Relaxed structures: amorphous Al89Hf11 oxynitride with 19% N

A learned potential made each cell by melting and quenching, and DFT then relaxed it at 0 K.

A cell of the glass, with its volume free (Al37Hf4N11O47), relaxed in r2SCAN+rVV10:
99
Lattice="10.3003 0 0 0 10.3003 0 0 0 10.3003" pbc="T T T"
O 5.619 0.562 0.019
O 7.28 2.75 0.086
O 4.632 5.125 0.119
Al 8.261 4.751 0.332
O 4.157 8.755 0.336
Al 9.024 2.075 0.358
O 9.681 3.806 0.438
O 0.505 1.58 0.469
Al 5.783 3.8 0.645
N 8.598 6.585 0.568
Al 4.173 6.834 0.557
Al 5.954 9.135 0.678
Al 1.093 4.17 0.86
Hf 0.12 7.597 0.926
O 9.158 9.314 0.987
Al 2.889 9.855 1.338
O 1.112 5.83 1.518
N 5.905 7.446 1.518
O 6.984 4.777 1.593
Al 5.498 1.115 1.667
O 1.978 8.354 1.721
Al 7.36 6.494 1.882
O 9.001 1.518 2.126
O 6.693 10.163 2.068
O 5.393 2.782 2.162
O 3.664 6.452 2.211
O 1.41 3.288 2.345
Al 8.397 10.178 2.338
Al 0.566 1.671 2.379
O 4.211 0.22 2.495
O 1.65 0.297 2.511
Al 2.106 6.557 2.943
O 0.013 7.891 3.008
Al 5.021 6.985 3.198
Al 1.335 9.079 3.412
O 7.869 6.616 3.586
Al 5.872 3.537 3.668
O 8.453 9.527 4.017
Al 1.315 3.711 4.129
O 7.623 3.651 4.056
N 5.449 5.335 4.116
Al 9.016 7.844 4.104
O 2.294 5.217 4.154
O 2.311 7.847 4.208
Al 4.784 10.079 4.201
N 0.35 2.031 4.283
O 4.858 8.34 4.316
Al 9.075 2.844 4.709
Al 7.241 5.325 4.651
O 6.211 0.571 4.944
O 10.09 4.392 4.951
O 0.797 9.805 4.963
O 5.218 2.99 5.243
O 2.558 3.074 5.35
O 3.366 10.251 5.298
Hf 3.869 4.71 5.476
Hf 1.716 1.237 5.641
Al 7.845 10.143 5.633
N 9.541 7.405 5.745
Al 3.264 8.331 5.678
O 8.221 1.753 5.931
Al 9.821 5.644 6.137
O 3.825 6.674 6.138
Al 6.214 1.858 6.257
N 7.888 5.443 6.34
O 6.949 8.701 6.332
Al 0.224 8.842 6.307
Al 7.888 7.269 6.711
O 1.78 8.23 6.922
N 9.277 9.968 7.06
Al 9.381 1.51 7.514
O 0.745 5.479 7.493
N 1.035 1.82 7.603
O 6.55 2.942 7.647
O 4.081 4.7 7.591
O 4.192 8.954 7.627
O 6.138 0.597 7.654
Al 7.686 4.232 7.699
O 9.304 3.422 7.801
Al 4.326 6.524 7.82
Al 5.946 9.083 7.796
Al 0.775 3.723 8.059
O 5.972 7.075 8.127
Al 1.457 7.038 8.269
O 8.589 7.436 8.268
Al 6.187 1.783 9.089
N 3.094 6.953 9.147
Al 3.174 8.906 9.088
Hf 9.078 9.285 9.075
O 8.756 1.088 9.175
Al 3.727 4.108 9.23
O 7.352 5.106 9.167
N 0.554 8.254 9.339
Al 1.655 1.639 9.445
Al 7.326 6.922 9.381
N 1.952 3.611 9.547
O 6.947 8.834 9.48
O 4.822 2.819 9.691
O 2.607 0.187 9.875

A cell of the glass, with its volume free (Al35Hf5N11O46), relaxed in r2SCAN+rVV10:
97
Lattice="10.246 0 0 0 10.246 0 0 0 10.246" pbc="T T T"
O 8.179 7.438 0.153
Al 8.197 1.61 0.301
N 1.75 3.461 0.286
O 9.586 5.252 0.482
O 2.006 6.858 0.533
Al 5.624 5.221 0.587
Al 1.333 8.456 0.677
O 4.484 3.838 0.784
O 7.132 0.495 1.122
O 9.03 2.817 1.132
O 2.717 9.506 1.129
O 7.24 4.893 1.201
O 0.799 1.221 1.519
O 4.872 6.461 1.647
Al 8.793 7.651 1.746
Al 3.088 6.518 1.838
O 10.194 8.792 1.753
Al 1.397 2.846 1.965
Al 8.862 4.45 1.994
Al 3.926 3.757 2.483
O 7.394 8.334 2.514
O 5.117 9.167 2.459
Al 0.313 0.025 2.746
O 2.731 5.061 2.698
Al 5.791 7.555 2.704
Al 6.702 10.013 2.734
O 9.116 6.295 2.84
Al 3.418 9.472 2.912
O 0.249 3.785 2.954
O 3.053 7.68 3.201
O 6.203 1.344 3.293
N 2.712 2.583 3.252
O 5.318 4.198 3.512
O 8.071 3.646 3.636
O 1.803 9.982 3.659
O 9.444 0.995 3.84
Al 6.499 2.938 3.831
Al 9.507 2.764 4.075
O 4.113 0.208 4.428
O 5.861 6.896 4.358
Al 9.621 6.907 4.431
Hf 1.834 4.191 4.507
O 9.917 8.801 4.55
Al 2.832 1.375 4.687
O 0.983 6.205 4.656
Al 2.638 6.873 4.724
Al 5.182 5.322 4.941
N 7.1 9.632 4.89
Al 5.71 0.643 5.122
N 3.401 5.352 5.345
Al 8.823 10.197 5.27
O 5.983 2.41 5.418
O 0.254 3.198 5.433
Al 1.251 9.277 5.408
Al 6.896 7.857 5.591
O 1.772 0.617 5.927
O 2.864 2.828 5.873
N 8.465 6.648 5.851
O 2.617 8.176 5.869
N 5.918 4.937 6.596
Al 7.795 5.063 6.744
N 9.446 0.768 6.893
O 7.922 3.302 6.914
O 0.469 8.581 6.95
O 5.326 0.685 6.97
Hf 1.192 2.158 7.109
Al 3.302 4.537 7.069
N 5.978 7.881 7.184
Hf 5.91 2.746 7.395
Al 9.471 7.124 7.436
O 1.677 4.161 7.602
Al 5.336 6.271 7.79
Al 5.17 9.384 7.77
O 3.545 6.178 7.935
Hf 2.224 7.782 7.877
Al 8.603 2.033 7.95
O 8.674 5.573 8.249
O 8.571 8.471 8.191
O 4.202 3.463 8.27
O 0.717 6.525 8.281
Al 9.864 9.721 8.265
O 3.573 9.163 8.501
O 9.986 2.958 8.669
N 2.003 1.414 8.887
Al 7.047 7.95 9.033
N 7.034 1.956 9.063
Hf 0.631 4.751 9.305
O 1.118 9.069 9.298
O 6.052 9.391 9.333
N 6.221 6.132 9.358
O 9.445 0.701 9.619
Al 2.907 0.053 9.715
Al 3.363 2.787 9.745
Al 5.963 0.726 10.035
Al 0.582 1.876 10.023
Al 7.999 5.7 9.955
O 4.285 1.215 10.143

A cell of the glass, with its volume free (Al37Hf4N11O47), relaxed in r2SCAN+rVV10:
99
Lattice="10.265 0 0 0 10.265 0 0 0 10.265" pbc="T T T"
Al 10.018 4.31 0.019
Al 6.03 9.761 0.28
O 6.052 3.665 0.479
O 4.384 0.071 0.622
O 9.572 9.784 0.851
Al 1.674 2.071 1.012
O 2.794 6.824 1.081
Al 9.013 6.461 1.245
Al 3.091 5.076 1.294
O 6.321 6.457 1.255
O 0.333 7.272 1.338
O 7.712 1.922 1.616
N 9.301 4.722 1.636
Al 6.005 4.815 1.786
Al 9.053 0.827 1.859
O 0.171 1.903 1.976
N 2.009 3.82 2.039
O 6.355 9.478 1.964
O 8.413 7.707 2.322
Al 9.99 8.647 2.344
Al 4.372 0.234 2.421
O 4.38 4.623 2.44
N 2.769 1.346 2.507
Al 6.697 7.842 2.548
Al 2.57 7.925 2.456
O 1.447 9.247 2.48
O 4.041 8.749 2.935
O 5.147 1.852 3.002
Al 3.535 2.991 3.048
Hf 0.256 3.904 3.021
Al 6.794 2.415 3.068
O 6.738 4.188 3.276
O 9.442 10.2 3.356
Hf 1.274 0.66 3.656
O 2.484 6.954 3.942
N 6.22 6.975 4.091
O 10.248 8.055 4.174
O 7.46 1.712 4.537
N 0.277 2.4 4.546
Al 6.016 5.246 4.587
O 0.306 5.141 4.672
O 7.325 9.31 4.704
O 3.245 3.27 4.843
Hf 4.255 7.771 4.837
Al 0.974 6.809 4.865
Al 9.078 9.127 4.934
O 4.829 9.886 5.004
Al 6.37 0.451 5.326
Al 9.027 1.872 5.418
O 2.222 0.901 5.541
O 4.443 5.593 5.476
Al 6.987 7.804 5.614
Al 1.745 2.627 5.675
O 6.356 4.125 5.942
O 9.439 0.22 6.016
Al 4.582 3.5 6.053
O 2.882 8.681 6.167
Al 3.665 0.138 6.268
O 4.933 1.747 6.339
O 8.62 7.832 6.26
Al 0.245 4.938 6.515
N 5.545 7.672 6.645
N 0.956 6.636 6.696
O 8.703 2.751 6.908
O 6.978 0.365 7.027
N 1.194 3.455 7.242
O 8.905 5.249 7.282
Al 4.806 5.988 7.285
Al 7.421 4.159 7.478
Al 2.141 7.746 7.506
Al 8.616 0.057 7.606
O 3.963 4.222 7.559
Al 5.718 1.213 7.983
Hf 9.547 7.165 8.071
Al 4.86 8.444 8.126
N 4.25 10.176 8.077
Al 10.008 2.633 8.231
O 3.629 7.082 8.224
O 6.354 2.871 8.389
N 6.136 5.422 8.499
O 9.839 0.941 8.572
O 8.883 8.967 8.621
Al 2.498 3.666 8.696
N 1.117 8.312 8.939
O 3.696 2.341 9.213
Al 5.038 3.976 9.181
O 8.761 3.327 9.441
Al 3.387 0.628 9.541
O 0.578 5.661 9.453
O 5.956 8.299 9.535
O 6.705 0.833 9.627
Al 0.236 9.844 9.577
Al 6.66 6.659 9.724
O 1.039 3.102 9.807
O 8.419 6.643 9.831
O 3.476 4.685 9.912
O 1.732 0.6 10.137
Al 7.257 2.496 10.11
Al 1.397 7.038 10.215

A cell of the glass, with its volume free (Al37Hf5N11O49), relaxed in r2SCAN+rVV10:
102
Lattice="10.4019 0 0 0 10.4019 0 0 0 10.4019" pbc="T T T"
N 7.04 3.183 0.07
Hf 8.68 4.666 0.134
Al 5.236 2.985 0.189
Hf 1.124 6.687 0.429
Al 7.004 9.261 0.443
O 1.192 8.77 0.707
O 5.298 9.016 0.66
N 9.648 2.901 0.824
O 5.164 5.972 0.803
O 2.716 0.753 0.912
Al 8.1 1.92 0.953
Al 4.374 0.05 1.245
Al 2.632 2.476 1.26
O 0.058 5.21 1.423
Al 4.177 7.526 1.496
O 4.265 2.984 1.703
O 7.859 5.644 1.778
O 2.465 6.854 1.946
O 7.659 9.264 2.047
Al 0.087 3.651 2.25
Al 6.135 5.587 2.243
O 3.485 9.136 2.24
O 10.21 7.521 2.292
Al 1.461 8.42 2.529
O 5.319 0.788 2.623
O 1.61 2.876 2.631
O 7.757 1.73 2.659
Al 9.294 6.085 2.844
O 5.389 7.031 2.956
Al 6.948 0.207 3.106
O 6.169 4.065 3.212
Al 8.981 8.774 3.17
O 0.002 9.841 3.254
Al 5.064 2.6 3.366
N 9.636 4.415 3.728
Al 3.511 9.637 3.975
O 2.878 0.822 4.089
O 8.571 7.243 4.064
Al 2.258 2.371 4.219
Hf 7.885 3.347 4.343
N 2.023 8.565 4.324
O 7.774 9.804 4.425
O 3.73 3.331 4.463
Al 5.361 7.476 4.665
O 4.938 9.151 4.819
O 6.029 1.961 4.918
O 1.912 5.511 4.887
Al 0.655 9.675 4.864
Al 0.476 4.564 5.075
N 8.803 1.859 5.333
O 1.06 2.907 5.342
O 4.052 6.492 5.302
Al 2.418 7.173 5.348
Al 3.585 4.782 5.58
O 6.619 6.856 5.706
Al 8.259 7.742 5.797
O 9.935 8.582 5.861
O 7.808 4.481 5.953
Hf 7.495 0.541 6.164
N 1.041 0.175 6.444
O 5.166 4.289 6.359
Al 5.208 2.539 6.452
Hf 10.206 1.951 6.747
O 0.082 5.093 6.703
O 7.356 8.992 6.883
Al 6.191 5.605 6.957
O 2.756 4.574 7.203
N 2.023 7.537 7.19
Al 0.672 8.871 7.246
O 8.629 6.728 7.307
Al 8.828 4.902 7.355
Al 2.328 0.822 7.532
N 3.818 1.843 7.521
O 8.925 0.628 7.646
N 6.46 1.769 7.638
Al 1.505 5.762 7.593
Al 6.183 8.301 8.005
O 1.386 2.302 8.097
N 5.146 6.798 8.08
O 4.884 9.488 8.198
O 7.208 4.84 8.35
Al 3.489 8.165 8.365
Al 5.062 0.847 8.488
Al 2.929 3.332 8.502
N 9.289 3.346 8.49
Al 7.399 3.023 8.61
O 10.008 8.85 8.708
O 2.399 9.83 8.725
Al 8.83 7.553 8.805
Al 9.262 10.398 9.206
O 1.399 5.512 9.282
O 4.359 4.073 9.43
O 7.373 8.313 9.42
Al 0.327 2.638 9.644
Al 4.543 5.897 9.563
O 0.257 0.808 9.87
O 9.444 6.45 9.936
O 3.325 7.282 9.961
O 5 1.212 10.22
O 2.007 3.134 10.2
Al 1.637 10.203 10.299
O 7.963 0.358 10.366

A cell of the glass, with its volume free (Al38Hf5N12O49), relaxed in r2SCAN+rVV10:
104
Lattice="10.4974 0 0 0 10.4974 0 0 0 10.4974" pbc="T T T"
Al 8.345 4.034 0.187
O 6.022 1.603 0.269
O 5.518 6.299 0.285
Al 2.887 9.427 0.261
O 10.065 4.29 0.466
Al 9.056 9.238 0.721
N 1.854 2.999 0.768
O 4.977 3.801 0.784
Al 2.07 1.296 1.129
O 7.549 8.093 1.057
O 0.338 6.674 1.202
O 3.571 0.33 1.436
N 8.37 0.463 1.484
Al 2.077 6.55 1.488
O 2.128 8.507 1.57
O 7.5 3.481 1.659
Al 4.978 5.396 1.751
Al 5.877 2.661 1.861
Al 0.672 3.846 1.866
O 8.611 5.877 2.174
O 3.691 6.568 2.155
O 9.967 8.784 2.263
N 0.953 0.816 2.533
O 1.652 5.11 2.546
Al 9.661 1.358 2.572
Al 1.08 9.438 2.67
O 5.827 1.109 2.838
Al 9.942 6.974 2.769
Al 7.343 7.37 2.815
Al 8.488 4.281 2.926
Al 4.32 0.121 3.048
Al 7.356 0.285 2.98
N 9.962 3.146 3.108
N 5.908 6.264 3.234
O 5.189 3.662 3.264
O 7.204 9.172 3.55
Al 4.311 7.275 3.636
Al 1.693 1.757 4.006
N 4.431 9.073 3.968
O 8.55 1.092 4.075
O 3.503 1.305 4.121
O 0.607 6.627 4.089
O 2.37 3.428 4.173
N 8.625 7.227 4.254
O 1.576 9.338 4.3
Al 1.718 5.165 4.377
Al 4.037 3.01 4.514
Al 6.041 4.899 4.525
N 7.848 4.258 4.628
O 3.242 6.263 4.799
Al 8.174 8.834 4.971
Hf 9.218 2.671 5.291
Al 8.196 5.902 5.447
N 0.638 1.577 5.55
Al 10.431 7.461 5.483
O 9.732 9.165 5.647
O 4.932 4.079 5.656
Al 4.319 9.617 5.676
N 0.903 4.478 6.044
O 6.552 6.183 6.02
Hf 1.032 10.034 6.034
Al 3.064 6.969 6.405
O 5.354 0.42 6.518
O 7.166 9.012 6.458
Al 1.474 2.842 6.639
O 9.383 6.495 6.62
N 1.409 7.728 6.63
O 4.482 8.119 6.639
O 2.968 10.359 6.616
O 3.296 2.636 6.669
O 7.896 1.601 6.796
Al 6.159 7.586 6.963
O 8.92 3.902 7.131
Al 6.971 0.14 7.203
Al 3.923 1.128 7.325
Al 10.257 5.12 7.306
Al 4.374 4.136 7.352
O 3.849 5.899 7.66
Al 7.613 3.015 7.879
O 0.529 9.928 8.005
O 5.897 3.425 8.203
O 1.01 2.414 8.38
Hf 0.725 7.924 8.543
O 6.205 7.421 8.689
O 3.564 3.74 8.936
N 0.445 5.762 8.874
O 6.897 0.076 8.993
O 4.288 1.231 9.024
Al 0.512 0.786 9.103
Hf 4.157 6.995 9.442
O 2.47 8.208 9.407
O 8.116 2.719 9.552
Hf 1.747 4.136 9.641
Al 4.922 2.88 9.729
O 9.502 0.343 9.843
Al 5.353 0.136 9.92
O 9.551 8.016 9.881
O 8.124 5.637 9.977
O 1.755 0.237 10.24
Al 7.038 7.015 10.209
O 4.593 9.086 10.219
Al 7.934 1.069 10.256
Al 9.857 6.161 10.34
O 2.775 5.83 10.43

A cell of the glass, with its volume free (Al37Hf4N11O47), relaxed in r2SCAN+rVV10:
99
Lattice="10.2288 0 0 0 10.2288 0 0 0 10.2288" pbc="T T T"
O 10.217 9.873 0.088
Al 0.595 8.09 0.362
Al 9.711 1.345 0.531
O 3.684 3.368 0.621
Al 7.76 3.529 0.585
O 5.652 6.437 0.694
O 9.038 4.707 0.908
Al 8.377 9.136 0.851
O 2.418 0.465 1.111
Al 3.055 9.015 1.127
N 9.2 7.538 1.151
O 2.169 5.205 1.344
O 6.669 8.972 1.519
O 8.435 0.564 1.6
O 0.371 2.443 1.689
O 1.687 7.883 1.754
Al 3.318 4.119 2.31
Hf 5.765 7.378 2.288
Al 1.713 1.448 2.376
N 7.766 3.209 2.468
Al 9.677 3.807 2.505
O 4.073 8.559 2.468
Al 1.621 6.347 2.715
Al 7.452 1.404 2.834
O 4.947 4.716 2.77
Al 8.959 6.716 2.762
O 5.768 1.054 2.962
O 0.006 5.487 3.028
O 7.308 6.132 3.022
O 0.652 0.305 3.231
Al 6.651 4.454 3.247
O 2.716 2.647 3.333
O 2.768 5.357 3.64
Al 3.37 8.342 4.049
Al 0.469 8.864 4.206
O 10.155 3.083 4.262
O 9.254 7.695 4.286
Al 4.884 0.711 4.382
O 8.286 1.104 4.427
N 1.767 7.563 4.351
Al 4.48 5.344 4.503
Al 10.053 1.261 4.584
N 4.782 7.207 4.554
O 3.304 10.04 4.62
O 6.033 4.474 4.901
Al 3.055 2.942 5.171
O 4.575 2.122 5.366
Al 2.102 6.122 5.518
N 0.374 10.035 5.594
Al 9.795 4.037 5.759
N 3.324 4.659 5.842
N 5.962 10.206 5.756
O 8.316 5.008 5.911
Al 8.908 6.789 5.896
Al 7.46 1.002 5.977
O 0.452 5.603 6.105
Hf 5.534 8.283 6.108
O 7.29 7.461 6.335
Al 2.121 10.225 6.327
O 2.393 1.83 6.479
Al 6.748 4.197 6.481
O 9.948 2.718 6.856
N 6.816 2.402 6.995
O 3.705 9.345 7.042
Al 9.861 9.57 7.199
Hf 4.795 1.212 7.299
O 2.357 6.822 7.257
O 8.378 0.311 7.374
O 9.358 7.857 7.38
Al 3.868 4.761 7.596
O 5.7 5.152 7.567
O 1.192 9.94 7.885
Al 0.925 5.73 7.998
O 5.601 7.878 8.131
Al 2.344 2.493 8.232
O 4.267 3.066 8.16
Al 7.569 7.805 8.157
N 2.063 4.302 8.421
Al 7.503 1.517 8.501
O 9.647 4.827 8.53
Al 9.906 3.098 8.57
Hf 3.569 7.919 8.556
O 3.223 1.032 8.809
O 7.623 6.336 9.129
O 3.977 5.859 9.175
N 5.874 1.068 9.306
O 0.921 1.958 9.305
Al 5.944 5.655 9.354
O 7.585 9.098 9.432
Al 1.718 0.27 9.509
O 0.578 6.71 9.477
N 8.605 2.34 9.674
Al 4.96 2.645 9.81
O 2.147 8.701 9.77
Al 9.197 5.989 9.942
O 6.226 3.932 10.03
Al 2.782 4.752 10.033
Al 5.993 9.637 10.131
O 4.436 8.896 10.196
